Relaxed structures from a DFT study of these cases:
- a 2-atom Ag cluster on graphene
- a single Ag adatom on graphene
- a 3-atom Ag cluster on graphene
- a 4-atom Ag cluster on graphene
- a 5-atom Ag cluster on graphene
- a 6-atom Ag cluster on graphene

They can include metastable forms and reference structures, such as a clean host or a free molecule. Learned potentials proposed many of the starting structures, and made any amorphous part.

A slab (Ag6C50), relaxed in PBEsol:
56
Lattice="12.294 0 0 6.147 10.6469 0 0 0 18.5294" pbc="T T F"
C -0.001 0 2.008
C 2.459 0 2.014
C 4.918 0 2.015
C 7.377 0 2.01
C 9.835 0 1.999
C 1.23 0.711 2.008
C 3.689 0.71 2.014
C 6.147 0.71 2.014
C 8.606 0.71 1.999
C 11.064 0.711 1.991
C 1.229 2.13 1.991
C 3.688 2.13 2.01
C 6.147 2.129 2.014
C 8.607 2.129 1.991
C 11.065 2.13 1.973
C 2.459 2.84 1.998
C 4.918 2.839 2.014
C 7.377 2.839 2.008
C 9.835 2.839 1.973
C 12.294 2.839 1.973
C 2.458 4.259 1.998
C 4.917 4.259 2.014
C 7.377 4.259 2.008
C 9.836 4.258 1.972
C 12.294 4.259 1.973
C 3.688 4.968 2.01
C 6.147 4.969 2.014
C 8.607 4.969 1.991
C 11.065 4.968 1.972
C 13.523 4.968 1.991
C 3.689 6.388 2.013
C 6.147 6.388 2.013
C 8.606 6.388 1.998
C 11.064 6.388 1.99
C 13.524 6.388 2.007
C 4.918 7.098 2.015
C 7.377 7.098 2.01
C 9.835 7.098 1.998
C 12.293 7.098 2.008
C 14.753 7.098 2.014
C 4.918 8.517 2.013
C 7.376 8.517 2.014
C 9.835 8.517 2.01
C 12.294 8.518 2.014
C 14.753 8.518 2.014
C 6.147 9.227 2.014
C 8.606 9.227 2.014
C 11.064 9.227 2.013
C 13.524 9.227 2.014
C 15.983 9.228 2.01
Ag 12.605 0.962 5.309
Ag 8.032 3.551 5.305
Ag 12.559 6.216 5.304
Ag 10.292 2.21 5.465
Ag 12.636 3.59 5.467
Ag 10.268 4.93 5.469

A slab (Ag6C50), relaxed in rev-vdW-DF2:
56
Lattice="12.3195 0 0 6.1598 10.669 0 0 0 18.5679" pbc="T T F"
C 11.088 2.134 1.948
C 9.855 2.844 1.948
C 12.32 2.845 1.947
C 9.856 4.267 1.947
C 12.319 4.268 1.947
C 11.087 4.979 1.946
C 2.465 0.001 2.027
C 4.928 -0.001 2.038
C 7.392 0 2.026
C 9.856 0 2.002
C 12.319 0.002 2.006
C 1.233 0.713 2.006
C 3.696 0.712 2.032
C 6.16 0.711 2.033
C 8.624 0.711 2.001
C 11.087 0.712 1.98
C 1.232 2.135 1.979
C 3.696 2.134 2.026
C 6.16 2.133 2.027
C 8.624 2.133 1.98
C 2.464 2.846 2.001
C 4.928 2.845 2.031
C 7.392 2.845 2.006
C 4.927 4.268 2.031
C 7.393 4.268 2.005
C 14.782 4.268 2.001
C 3.695 4.979 2.026
C 6.16 4.979 2.026
C 8.625 4.979 1.978
C 13.551 4.979 1.979
C 3.696 6.401 2.032
C 6.16 6.401 2.032
C 8.623 6.401 2
C 11.086 6.401 1.978
C 13.552 6.402 2.005
C 4.929 7.113 2.038
C 7.392 7.113 2.025
C 9.855 7.113 2
C 12.318 7.112 2.005
C 14.784 7.113 2.026
C 4.928 8.535 2.033
C 7.391 8.535 2.031
C 9.855 8.535 2.025
C 12.319 8.535 2.026
C 14.784 8.535 2.031
C 6.16 9.248 2.027
C 8.623 9.247 2.031
C 11.087 9.246 2.032
C 13.552 9.246 2.031
C 16.016 9.247 2.026
Ag 12.654 0.934 5.272
Ag 8.005 3.564 5.269
Ag 12.606 6.274 5.269
Ag 10.302 2.201 5.404
Ag 12.685 3.605 5.406
Ag 10.277 4.967 5.408

A slab (Ag6C50), relaxed in PBEsol:
56
Lattice="12.294 0 0 6.147 10.6469 0 0 0 18.5294" pbc="T T F"
C -0.001 0.001 2.009
C 4.918 0.001 2.009
C 7.377 0 2.016
C 9.835 0 2.016
C 1.228 0.71 2.012
C 3.689 0.711 2.01
C 6.147 0.71 2.013
C 8.606 0.71 2.014
C 11.065 0.71 2.014
C 1.229 2.13 2.016
C 3.689 2.13 2.013
C 6.147 2.13 2.01
C 8.606 2.13 2.008
C 11.064 2.13 2.014
C 2.459 2.839 2.015
C 4.918 2.84 2.01
C 7.377 2.839 2.004
C 9.835 2.839 2.007
C 12.294 2.84 2.015
C 2.459 4.259 2.014
C 4.917 4.259 2.005
C 7.376 4.259 1.992
C 9.835 4.259 1.996
C 12.294 4.259 2.013
C 3.688 4.969 2.009
C 6.147 4.969 1.993
C 8.606 4.969 1.98
C 11.065 4.968 2.003
C 13.524 4.969 2.014
C 3.688 6.388 2.009
C 6.147 6.388 1.983
C 8.606 6.388 1.96
C 11.064 6.389 1.996
C 13.524 6.388 2.014
C 4.918 7.098 1.999
C 7.377 7.098 1.961
C 9.834 7.098 1.968
C 12.295 7.098 2.008
C 14.753 7.098 2.016
C 4.917 8.517 2.007
C 7.377 8.516 1.969
C 9.834 8.517 1.973
C 12.295 8.517 2.013
C 14.753 8.518 2.017
C 6.148 9.227 2
C 8.606 9.226 1.973
C 11.064 9.227 2.007
C 13.524 9.227 2.018
C 15.982 9.228 2.016
C 8.606 10.646 2.007
Ag 10.912 9.046 5.124
Ag 8.553 10.481 5.104
Ag 6.467 8.683 5.22
Ag 7.532 6.146 5.325
Ag 10.276 6.369 5.259
Ag 8.771 8.204 6.41

A slab (Ag6C50), relaxed in rev-vdW-DF2:
56
Lattice="12.3195 0 0 6.1598 10.669 0 0 0 18.5679" pbc="T T F"
C 8.624 6.401 1.929
C 7.392 7.112 1.931
C 9.855 7.113 1.937
C 7.392 8.534 1.938
C 9.854 8.534 1.941
C 8.623 9.245 1.941
C -0.001 0.001 2.006
C 4.928 0.001 2.006
C 7.392 0 2.034
C 9.856 0 2.035
C 1.231 0.712 2.009
C 3.696 0.712 2.006
C 6.16 0.711 2.026
C 8.624 0.711 2.039
C 11.088 0.711 2.029
C 1.232 2.134 2.029
C 3.696 2.134 2.026
C 6.16 2.134 2.03
C 8.624 2.134 2.031
C 11.087 2.134 2.033
C 2.464 2.845 2.034
C 4.928 2.845 2.03
C 7.392 2.845 2.023
C 9.855 2.846 2.025
C 12.319 2.845 2.034
C 2.464 4.267 2.039
C 4.928 4.268 2.024
C 7.392 4.268 1.996
C 9.855 4.268 1.999
C 12.32 4.268 2.03
C 3.696 4.979 2.031
C 6.16 4.979 1.997
C 8.623 4.979 1.969
C 11.087 4.979 2.006
C 13.552 4.979 2.035
C 3.696 6.402 2.026
C 6.16 6.402 1.972
C 11.087 6.402 1.984
C 13.551 6.401 2.029
C 4.928 7.112 2
C 12.32 7.112 2.006
C 14.784 7.113 2.035
C 4.928 8.535 2.008
C 12.32 8.534 2.01
C 14.783 8.535 2.036
C 6.161 9.246 1.986
C 11.086 9.246 1.991
C 13.552 9.247 2.031
C 16.015 9.247 2.031
C 8.624 10.668 1.991
Ag 10.936 9.009 5.116
Ag 8.539 10.468 5.103
Ag 7.502 6.058 5.24
Ag 10.29 6.285 5.203
Ag 6.417 8.638 5.175
Ag 8.751 8.131 6.379
